Relaxed structures: Fm-3m Al(100) on C2/c Ta2O5(110)

10 cells of Al(100) on 2 of Ta2O5(110), with [001] along [1-12]; the film is strained by −2.4% and −5.0% in the plane and +4.3% along its normal. The learned potential PET-MAD placed the film on the substrate, for up to three pairs of terminations. DFT then relaxed up to 6 Å on each side of the interface, with the rest of the substrate held and the rest of the film rigid, and the same atoms of each slab alone.

The interface (Al60O80Ta32), relaxed in r2SCAN+rVV10:
172
Lattice="3.9259 6.6548 0 -7.0959 6.6548 0 0 0 43.2" pbc="T T F"
O -4.446 6.513 6.639
O 1.065 6.514 6.639
O -3.42 3.45 6.772
O -5.005 10.105 6.772
Ta -4.952 8.278 7.286
Ta 0.559 8.278 7.286
O -0.37 3.926 7.693
O -1.955 10.581 7.693
O 0.434 1.407 7.792
O -1.151 8.062 7.792
Ta -4.222 5.003 7.882
Ta 1.289 5.003 7.882
O -3.758 8.418 8.649
O 1.752 8.418 8.649
O -2.66 5.627 8.729
O 2.851 5.627 8.729
Ta -0.527 2.69 9.115
Ta -2.112 9.345 9.115
O -5.375 5.959 9.206
O 0.136 5.959 9.206
O 1.294 3.523 9.542
O -0.291 10.177 9.542
O -1.499 3.858 10.275
Ta -1.422 6.007 10.25
O -3.084 10.512 10.275
Ta -3.007 12.662 10.25
O -0.115 1.186 10.353
O -1.7 7.841 10.353
Ta -3.314 3.437 11.319
O -4.534 8.22 11.273
O 0.977 8.22 11.273
Ta -4.899 10.092 11.319
O -3.206 5.546 11.372
O 2.304 5.546 11.372
O -5.976 5.787 12.052
O -0.465 5.787 12.052
O 0.659 3.413 12.312
O -0.926 10.068 12.312
Ta -4.188 6.854 12.537
Ta 1.323 6.854 12.537
O -2.096 3.611 12.821
O -3.681 10.266 12.821
O -2.659 7.561 13.29
O 2.852 7.561 13.29
Ta -0.567 4.319 13.573
Ta -2.152 10.973 13.573
O -5.414 7.76 13.798
O 0.097 7.76 13.798
O -4.29 5.385 14.059
O 1.221 5.385 14.059
O -1.535 5.638 14.707
O -3.12 12.293 14.707
Ta 0.153 1.094 14.831
Ta -1.432 7.749 14.831
O -0.207 2.971 14.88
O -1.792 9.626 14.88
O -2.963 3.305 15.737
O -4.548 9.96 15.737
Ta -3.323 5.182 15.786
Ta 2.188 5.182 15.786
O -3.22 7.293 15.911
O 2.291 7.293 15.911
O -5.976 7.546 16.559
O -0.465 7.546 16.559
O -4.852 5.171 16.819
O 0.659 5.171 16.819
Ta -4.187 8.612 17.044
Ta 1.323 8.612 17.044
O -2.096 5.37 17.328
O -3.681 12.025 17.328
O -1.074 2.665 17.797
O -2.659 9.319 17.797
Ta -6.078 6.077 18.08
Ta -0.568 6.077 18.08
O 1.682 2.863 18.305
O 0.097 9.518 18.305
O -4.29 7.144 18.565
O 1.221 7.144 18.565
O 0.037 0.742 19.22
O -1.53 7.389 19.221
Ta 0.144 2.863 19.316
Ta -1.438 9.516 19.324
O -0.207 4.734 19.388
O -1.804 11.388 19.388
O -3.005 5.051 20.302
O 2.576 5.074 20.258
Ta -3.289 6.904 20.322
Ta 2.205 6.924 20.29
O -1.636 2.418 20.426
O -3.222 9.081 20.379
O 1.12 2.713 21.051
O -0.542 9.334 21.082
O -4.88 6.934 21.27
O 0.622 6.852 21.314
Ta -4.179 10.312 21.527
Ta -2.654 3.626 21.617
O 3.369 7.159 21.838
O -2.115 7.222 21.872
O -1.18 4.522 22.385
Ta -6.074 7.844 22.539
O -2.696 10.964 22.462
Ta -0.455 7.799 22.591
O -3.771 4.698 22.918
O 1.8 4.708 22.854
O -4.281 8.873 22.997
O 1.081 8.916 22.969
O 0.223 2.555 23.67
Ta 0.203 4.442 23.66
Ta -1.409 11.318 23.825
O -5.778 6.52 23.854
O -0.148 6.505 24.049
O -1.471 9.093 24.022
Al -3.313 8.827 24.496
Al 0.115 6.595 25.922
Al -0.849 9.192 25.957
Al -2.16 3.699 26.144
Al -2.74 6.655 26.077
Al 2.874 7.286 26.221
Al -3.628 11.038 26.161
Al 0.687 3.951 26.363
Al -5.414 8.012 26.363
Al -4.913 5.176 26.49
Al 1.09 8.334 28.039
Al -0.878 5.069 28.226
Al 1.769 5.688 28.198
Al -1.474 7.685 28.228
Al -0.258 2.345 28.282
Al -6.652 6.308 28.294
Al -2.1 10.269 28.318
Al -4.042 7.017 28.434
Al -4.701 9.683 28.356
Al -3.397 4.304 28.471
Al 0.16 6.678 30.316
Al -1.788 3.318 30.417
Al 0.776 4.039 30.358
Al -5.061 5.34 30.415
Al -2.416 5.998 30.44
Al 2.725 7.34 30.393
Al -5.709 8.023 30.434
Al -3.081 8.665 30.421
Al -0.469 9.302 30.39
Al -3.729 11.345 30.39
Al -0.202 2.344 32.555
Al -3.433 4.34 32.555
Al -0.836 5.006 32.555
Al 1.761 5.671 32.555
Al -6.664 6.337 32.555
Al -4.067 7.002 32.555
Al -1.47 7.668 32.555
Al 1.127 8.333 32.555
Al -4.701 9.664 32.555
Al -2.104 10.33 32.555
Al -1.821 3.341 34.638
Al 0.776 4.006 34.638
Al -5.052 5.337 34.638
Al -2.455 6.002 34.638
Al 0.142 6.668 34.638
Al 2.739 7.333 34.638
Al -5.686 7.999 34.638
Al -3.089 8.664 34.638
Al -0.492 9.33 34.638
Al -3.723 11.326 34.638
Al -0.205 2.342 36.724
Al -3.436 4.338 36.724
Al -0.839 5.004 36.724
Al 1.758 5.669 36.724
Al -6.667 6.335 36.724
Al -4.07 7 36.724
Al -1.473 7.666 36.724
Al 1.124 8.331 36.724
Al -4.704 9.662 36.724
Al -2.107 10.328 36.724

The strained slab of Fm-3m Al(100) alone (Al60), relaxed in r2SCAN+rVV10:
60
Lattice="3.9259 6.6548 0 -7.0959 6.6548 0 0 0 24" pbc="T T F"
Al -1.799 3.368 6.659
Al 0.8 4.024 6.659
Al -5.028 5.355 6.659
Al -2.433 6.03 6.659
Al 0.166 6.686 6.659
Al 2.761 7.361 6.659
Al -5.662 8.017 6.659
Al -3.067 8.692 6.659
Al -0.468 9.348 6.659
Al -3.701 11.354 6.659
Al -0.182 2.365 8.747
Al -3.413 4.362 8.747
Al -0.816 5.027 8.747
Al 1.781 5.693 8.747
Al -6.644 6.358 8.747
Al -4.047 7.024 8.747
Al -1.45 7.689 8.747
Al 1.147 8.355 8.747
Al -4.681 9.686 8.747
Al -2.084 10.351 8.747
Al -1.797 3.363 10.863
Al 0.8 4.03 10.863
Al -5.028 5.361 10.863
Al -2.431 6.025 10.863
Al 0.166 6.692 10.863
Al 2.763 7.356 10.863
Al -5.662 8.023 10.863
Al -3.065 8.687 10.863
Al -0.468 9.354 10.863
Al -3.699 11.349 10.863
Al -0.181 2.366 13.031
Al -3.411 4.362 13.031
Al -0.815 5.028 13.031
Al 1.782 5.693 13.031
Al -6.643 6.359 13.031
Al -4.045 7.024 13.031
Al -1.449 7.689 13.031
Al 1.148 8.355 13.031
Al -4.679 9.686 13.031
Al -2.083 10.351 13.031
Al -1.8 3.362 15.114
Al 0.798 4.028 15.114
Al -5.03 5.359 15.114
Al -2.433 6.024 15.114
Al 0.164 6.69 15.114
Al 2.76 7.355 15.114
Al -5.664 8.021 15.114
Al -3.067 8.686 15.114
Al -0.47 9.352 15.114
Al -3.701 11.348 15.114
Al -0.183 2.364 17.2
Al -3.414 4.36 17.2
Al -0.817 5.026 17.2
Al 1.78 5.691 17.2
Al -6.645 6.356 17.2
Al -4.048 7.022 17.2
Al -1.451 7.687 17.2
Al 1.146 8.353 17.2
Al -4.682 9.684 17.2
Al -2.085 10.349 17.2
